Relaxed structures: Fm-3m MgO(100) on P4/nmm NaMgAs(001)

9 cells of MgO(100) on 4 of NaMgAs(001), with [01-1] along [100]; the film is strained by −1.7% and −1.7% in the plane and +1.2% along its normal. The learned potential PET-MAD placed the film on the substrate, for up to three pairs of terminations. DFT then relaxed up to 6 Å on each side of the interface, with the rest of the substrate held and the rest of the film rigid, and the same atoms of each slab alone.

The interface (24 As, 105 Mg, 24 Na and 81 O atoms), relaxed in r2SCAN+rVV10:
234
Lattice="8.7307 0 0 0 8.7307 0 0 0 51.84" pbc="T T F"
Na 4.359 2.186 6.735
Na 8.724 2.186 6.735
Na 4.359 6.552 6.735
Na 8.724 6.552 6.735
As 2.172 0.003 7.656
As 6.537 0.003 7.656
As 2.172 4.369 7.656
As 6.537 4.369 7.656
Mg 4.353 -0.001 9.213
Mg 8.718 -0.001 9.213
Mg 2.173 2.184 9.215
Mg 6.538 2.184 9.215
Mg 4.353 4.365 9.213
Mg 8.718 4.365 9.213
Mg 2.173 6.549 9.215
Mg 6.538 6.549 9.215
As 4.358 2.185 10.743
As 8.723 2.185 10.743
As 4.358 6.55 10.743
As 8.723 6.55 10.743
Na 2.183 0 11.758
Na 6.548 0 11.758
Na 2.183 4.365 11.758
Na 6.548 4.365 11.758
Na 0 2.183 13.667
Na 4.365 2.183 13.667
Na 0 6.548 13.667
Na 4.365 6.548 13.667
As 2.183 0 14.712
As 6.548 0 14.712
As 2.183 4.365 14.712
As 6.548 4.365 14.712
Mg 0 0 16.254
Mg 4.365 0 16.254
Mg 2.183 2.183 16.254
Mg 6.548 2.183 16.254
Mg 0 4.365 16.254
Mg 4.365 4.365 16.254
Mg 2.183 6.548 16.254
Mg 6.548 6.548 16.254
As 0 2.183 17.797
As 4.365 2.183 17.797
As 0 6.548 17.797
As 4.365 6.548 17.797
Na 2.183 0 18.842
Na 6.548 0 18.842
Na 2.183 4.365 18.842
Na 6.548 4.365 18.842
Na 0 2.183 20.751
Na 4.365 2.183 20.751
Na 0 6.548 20.751
Na 4.365 6.548 20.751
As 2.199 0.021 21.775
As 6.531 0.021 21.775
As 2.199 4.353 21.777
As 6.53 4.353 21.777
Mg -0.001 0.032 23.259
Mg -0.001 4.343 23.261
Mg 2.21 6.553 23.26
Mg 6.52 6.553 23.259
Mg 4.365 0.026 23.37
Mg 2.204 2.187 23.372
Mg 6.526 2.187 23.371
Mg 4.365 4.348 23.373
As 8.73 6.555 24.804
As -0.001 2.187 24.897
As 4.365 2.185 24.946
As 4.365 6.554 24.897
Na 6.723 4.549 25.785
Na 2.005 4.551 25.786
Na 2.008 8.565 25.783
Na 6.72 8.566 25.782
Mg 8.725 6.574 28.044
O 1.48 5.088 28.136
O 7.239 5.088 28.135
O 1.48 8.061 28.132
O 7.239 8.061 28.131
Mg 8.725 0.795 28.243
Mg 2.944 6.574 28.248
Mg 5.774 6.574 28.247
O 1.473 2.211 28.323
O 7.245 2.211 28.322
Mg 8.725 3.626 28.252
O 4.359 5.096 28.324
O 4.359 8.054 28.321
Mg 2.939 0.791 28.379
Mg 5.779 0.791 28.378
O 4.359 2.211 28.431
Mg 2.94 3.63 28.385
Mg 5.778 3.63 28.384
O 8.724 6.576 30.322
O 2.892 0.743 30.444
O 5.826 0.743 30.443
O 8.724 0.74 30.383
Mg 1.44 2.209 30.416
Mg 7.278 2.209 30.416
O 2.892 3.677 30.446
O 5.826 3.677 30.445
O 8.724 3.68 30.385
Mg 1.438 5.131 30.371
Mg 4.359 5.13 30.417
Mg 7.28 5.131 30.371
O 2.889 6.576 30.384
O 5.829 6.576 30.384
Mg 1.438 8.02 30.369
Mg 4.359 8.022 30.415
Mg 7.28 8.02 30.369
Mg 4.359 2.209 30.471
Mg 2.896 0.748 32.533
Mg 5.822 0.748 32.533
Mg 8.724 0.748 32.525
O 1.442 2.21 32.529
O 4.359 2.21 32.542
O 7.276 2.21 32.529
Mg 2.896 3.673 32.533
Mg 5.822 3.673 32.533
Mg 8.724 3.672 32.525
O 1.442 5.128 32.521
O 4.359 5.128 32.529
O 7.276 5.128 32.521
Mg 2.897 6.576 32.525
Mg 5.821 6.576 32.525
Mg 8.724 6.576 32.522
O 1.442 8.024 32.521
O 4.359 8.024 32.529
O 7.276 8.024 32.521
O 2.904 0.755 34.65
O 5.814 0.755 34.65
O 8.724 0.755 34.65
Mg 1.448 2.21 34.65
Mg 4.359 2.21 34.65
Mg 7.269 2.21 34.65
O 2.904 3.666 34.65
O 5.814 3.666 34.65
O 8.724 3.666 34.65
Mg 1.448 5.121 34.65
Mg 4.359 5.121 34.65
Mg 7.269 5.121 34.65
O 2.904 6.576 34.65
O 5.814 6.576 34.65
O 8.724 6.576 34.65
Mg 1.448 8.031 34.65
Mg 4.359 8.031 34.65
Mg 7.269 8.031 34.65
Mg 2.904 0.755 36.766
Mg 5.814 0.755 36.766
Mg 8.724 0.755 36.766
O 1.448 2.21 36.766
O 4.359 2.21 36.766
O 7.269 2.21 36.766
Mg 2.904 3.666 36.766
Mg 5.814 3.666 36.766
Mg 8.724 3.666 36.766
O 1.448 5.121 36.766
O 4.359 5.121 36.766
O 7.269 5.121 36.766
Mg 2.904 6.576 36.766
Mg 5.814 6.576 36.766
Mg 8.724 6.576 36.766
O 1.448 8.031 36.766
O 4.359 8.031 36.766
O 7.269 8.031 36.766
O 2.904 0.755 38.883
O 5.814 0.755 38.883
O 8.724 0.755 38.883
Mg 1.448 2.21 38.883
Mg 4.359 2.21 38.883
Mg 7.269 2.21 38.883
O 2.904 3.666 38.883
O 5.814 3.666 38.883
O 8.724 3.666 38.883
Mg 1.448 5.121 38.883
Mg 4.359 5.121 38.883
Mg 7.269 5.121 38.883
O 2.904 6.576 38.883
O 5.814 6.576 38.883
O 8.724 6.576 38.883
Mg 1.448 8.031 38.883
Mg 4.359 8.031 38.883
Mg 7.269 8.031 38.883
Mg 2.902 0.755 41.003
Mg 5.812 0.755 41.003
Mg 8.723 0.755 41.003
O 1.447 2.21 40.984
O 4.357 2.21 40.984
O 7.268 2.21 40.984
Mg 2.902 3.665 41.003
Mg 5.812 3.665 41.003
Mg 8.723 3.665 41.003
O 1.447 5.12 40.984
O 4.357 5.12 40.984
O 7.268 5.12 40.984
Mg 2.902 6.575 41.003
Mg 5.812 6.575 41.003
Mg 8.723 6.575 41.003
O 1.447 8.031 40.984
O 4.357 8.031 40.984
O 7.268 8.031 40.984
O 2.901 0.755 43.097
O 5.811 0.755 43.097
O 8.721 0.755 43.097
Mg 1.446 2.21 43.116
Mg 4.356 2.21 43.116
Mg 7.266 2.21 43.116
O 2.901 3.665 43.097
O 5.811 3.665 43.097
O 8.721 3.665 43.097
Mg 1.446 5.12 43.116
Mg 4.356 5.12 43.116
Mg 7.266 5.12 43.116
O 2.901 6.575 43.097
O 5.811 6.575 43.097
O 8.721 6.575 43.097
Mg 1.446 8.03 43.116
Mg 4.356 8.03 43.116
Mg 7.266 8.03 43.116
Mg 2.901 0.755 45.225
Mg 5.811 0.755 45.225
Mg 8.721 0.755 45.225
O 1.446 2.21 45.237
O 4.356 2.21 45.237
O 7.267 2.21 45.237
Mg 2.901 3.665 45.225
Mg 5.811 3.665 45.225
Mg 8.721 3.665 45.225
O 1.446 5.12 45.237
O 4.356 5.12 45.237
O 7.267 5.12 45.237
Mg 2.901 6.575 45.225
Mg 5.811 6.575 45.225
Mg 8.721 6.575 45.225
O 1.446 8.031 45.237
O 4.356 8.031 45.237
O 7.267 8.031 45.237

The strained slab of Fm-3m MgO(100) alone (81 Mg and 81 O atoms), relaxed in r2SCAN+rVV10:
162
Lattice="8.7307 0 0 0 8.7307 0 0 0 30.24" pbc="T T F"
O 1.45 2.214 6.614
O 4.36 2.214 6.614
O 7.27 2.214 6.614
O 1.45 5.124 6.614
O 4.36 5.124 6.614
O 7.27 5.124 6.614
O 1.45 8.034 6.614
O 4.36 8.034 6.614
O 7.27 8.034 6.614
Mg 2.905 0.759 6.652
Mg 5.815 0.759 6.652
Mg 8.725 0.759 6.652
Mg 2.905 3.669 6.652
Mg 5.815 3.669 6.652
Mg 8.725 3.669 6.652
Mg 2.905 6.579 6.652
Mg 5.815 6.579 6.652
Mg 8.725 6.579 6.652
O 2.905 0.759 8.762
O 5.815 0.759 8.762
O 8.726 0.759 8.762
Mg 1.45 2.214 8.755
Mg 4.36 2.214 8.755
Mg 7.27 2.214 8.755
O 2.905 3.669 8.762
O 5.815 3.669 8.762
O 8.726 3.669 8.762
Mg 1.45 5.124 8.755
Mg 4.36 5.124 8.755
Mg 7.27 5.124 8.755
O 2.905 6.579 8.762
O 5.815 6.579 8.762
O 8.726 6.579 8.762
Mg 1.45 8.034 8.755
Mg 4.36 8.034 8.755
Mg 7.27 8.034 8.755
Mg 2.905 0.759 10.882
Mg 5.815 0.759 10.882
Mg 8.726 0.759 10.882
O 1.45 2.214 10.881
O 4.36 2.214 10.881
O 7.27 2.214 10.881
Mg 2.905 3.669 10.882
Mg 5.815 3.669 10.882
Mg 8.726 3.669 10.882
O 1.45 5.124 10.881
O 4.36 5.124 10.881
O 7.27 5.124 10.881
Mg 2.905 6.579 10.882
Mg 5.815 6.579 10.882
Mg 8.726 6.579 10.882
O 1.45 8.034 10.881
O 4.36 8.034 10.881
O 7.27 8.034 10.881
O 2.905 0.759 13.003
O 5.816 0.759 13.003
O 8.726 0.759 13.003
Mg 1.45 2.214 13.003
Mg 4.361 2.214 13.003
Mg 7.271 2.214 13.003
O 2.905 3.669 13.003
O 5.816 3.669 13.003
O 8.726 3.669 13.003
Mg 1.45 5.124 13.003
Mg 4.361 5.124 13.003
Mg 7.271 5.124 13.003
O 2.905 6.579 13.003
O 5.816 6.579 13.003
O 8.726 6.579 13.003
Mg 1.45 8.034 13.003
Mg 4.361 8.034 13.003
Mg 7.271 8.034 13.003
Mg 2.905 0.759 15.12
Mg 5.816 0.759 15.12
Mg 8.726 0.759 15.12
O 1.45 2.214 15.12
O 4.361 2.214 15.12
O 7.271 2.214 15.12
Mg 2.905 3.669 15.12
Mg 5.816 3.669 15.12
Mg 8.726 3.669 15.12
O 1.45 5.124 15.12
O 4.361 5.124 15.12
O 7.271 5.124 15.12
Mg 2.905 6.579 15.12
Mg 5.816 6.579 15.12
Mg 8.726 6.579 15.12
O 1.45 8.034 15.12
O 4.361 8.034 15.12
O 7.271 8.034 15.12
O 2.905 0.759 17.237
O 5.816 0.759 17.237
O 8.726 0.759 17.237
Mg 1.45 2.214 17.237
Mg 4.361 2.214 17.237
Mg 7.271 2.214 17.237
O 2.905 3.669 17.237
O 5.816 3.669 17.237
O 8.726 3.669 17.237
Mg 1.45 5.124 17.237
Mg 4.361 5.124 17.237
Mg 7.271 5.124 17.237
O 2.905 6.579 17.237
O 5.816 6.579 17.237
O 8.726 6.579 17.237
Mg 1.45 8.034 17.237
Mg 4.361 8.034 17.237
Mg 7.271 8.034 17.237
O 1.449 2.214 19.338
O 4.359 2.214 19.338
O 7.269 2.214 19.338
O 1.449 5.124 19.338
O 4.359 5.124 19.338
O 7.269 5.124 19.338
O 1.449 8.034 19.338
O 4.359 8.034 19.338
O 7.269 8.034 19.338
Mg 2.904 0.758 19.357
Mg 5.814 0.758 19.357
Mg 8.724 0.758 19.357
Mg 2.904 3.669 19.357
Mg 5.814 3.669 19.357
Mg 8.724 3.669 19.357
Mg 2.904 6.579 19.357
Mg 5.814 6.579 19.357
Mg 8.724 6.579 19.357
O 2.903 0.758 21.451
O 5.813 0.758 21.451
O 8.723 0.758 21.451
Mg 1.448 2.213 21.47
Mg 4.358 2.213 21.47
Mg 7.268 2.213 21.47
O 2.903 3.668 21.451
O 5.813 3.668 21.451
O 8.723 3.668 21.451
Mg 1.448 5.124 21.47
Mg 4.358 5.124 21.47
Mg 7.268 5.124 21.47
O 2.903 6.579 21.451
O 5.813 6.579 21.451
O 8.723 6.579 21.451
Mg 1.448 8.034 21.47
Mg 4.358 8.034 21.47
Mg 7.268 8.034 21.47
Mg 2.902 0.758 23.579
Mg 5.813 0.758 23.579
Mg 8.723 0.758 23.579
O 1.448 2.214 23.591
O 4.358 2.214 23.591
O 7.268 2.214 23.591
Mg 2.902 3.669 23.579
Mg 5.813 3.669 23.579
Mg 8.723 3.669 23.579
O 1.448 5.124 23.591
O 4.358 5.124 23.591
O 7.268 5.124 23.591
Mg 2.902 6.579 23.579
Mg 5.813 6.579 23.579
Mg 8.723 6.579 23.579
O 1.448 8.034 23.591
O 4.358 8.034 23.591
O 7.268 8.034 23.591
